Relaxed point defects in Cr3Si4 (I4/mmm)

Each is one defect in a periodic cell, named by the atoms that it adds and removes. Nearby atoms may have rearranged, and its site needn't be the most stable one. Unless it was free, the lattice is the bulk crystal's, which may come from another functional.

Ag in place of one Si atom (AgCr30Si39), relaxed in r2SCAN:
70
Lattice="-3.0233 -9.0699 0 -9.0699 3.0233 0 -4.5349 -1.5116 -8.8739" pbc="T T T"
Si -9.068 -9.073 -7.663
Si -9.067 -6.053 -7.657
Si -15.12 -6.048 -7.662
Si -12.101 -6.048 -7.656
Si -6.047 -6.046 -7.65
Si -12.094 -3.015 -7.657
Si -9.062 -3.022 -7.658
Si -6.046 -3.021 -7.664
Si -12.094 0.002 -7.663
Si -9.07 -0.002 -7.651
Si -13.623 -7.556 -6.29
Si -7.56 -7.577 -6.289
Si -10.598 -7.546 -6.322
Si -7.569 -4.55 -6.321
Si -13.592 -4.519 -6.321
Si -10.582 -4.536 -6.322
Si -4.533 -4.514 -6.29
Si -10.566 -1.523 -6.321
Si -7.538 -1.513 -6.289
Ag -4.535 -1.512 -6.318
Cr -12.078 -6.041 -5.151
Cr -9.073 -6.031 -5.154
Cr -6.047 -6.045 -5.153
Cr -12.088 -3.036 -5.154
Cr -9.084 -3.028 -5.154
Cr -9.069 -0.002 -5.153
Cr -5.968 -8.993 -5.091
Cr -6.127 -3.099 -5.091
Cr -12.017 -0.08 -5.091
Cr -6.123 0.081 -5.091
Cr -10.578 -7.559 -3.728
Cr -4.535 -7.551 -3.728
Cr -7.559 -7.539 -3.718
Cr -4.536 -4.553 -3.719
Cr -10.576 -4.529 -3.727
Cr -7.563 -4.536 -3.721
Cr -10.579 -1.518 -3.721
Cr -7.576 -1.514 -3.718
Cr -4.536 -1.513 -3.715
Cr -10.567 1.506 -3.725
Si -12.093 -6.042 -2.562
Si -9.072 -6.046 -2.565
Si -6.048 -6.046 -2.564
Si -12.089 -3.022 -2.566
Si -9.07 -3.026 -2.563
Si -6.041 -3.018 -2.56
Si -3.029 -3.02 -2.56
Si -9.069 -0.003 -2.566
Si -6.04 -0.007 -2.56
Si -3.031 -0.006 -2.562
Si -7.558 -7.553 -1.222
Si -4.534 -7.559 -1.229
Si -10.583 -4.536 -1.227
Si -7.557 -4.534 -1.221
Si -4.536 -4.539 -1.223
Si -10.581 -1.512 -1.22
Si -7.563 -1.513 -1.223
Si -4.536 -1.513 -1.223
Si -1.505 -1.511 -1.232
Si -7.56 1.513 -1.229
Cr -12.094 -6.046 -0.117
Cr -9.061 -6.046 -0.004
Cr -6.049 -6.043 -0.006
Cr -3.023 -6.036 -0.005
Cr -9.067 -3.022 -0.006
Cr -6.047 -3.024 -0.004
Cr -3.026 -3.026 -0.008
Cr -9.069 -0.01 -0.005
Cr -6.045 -0.003 -0.008
Cr -3.033 0 -0.007
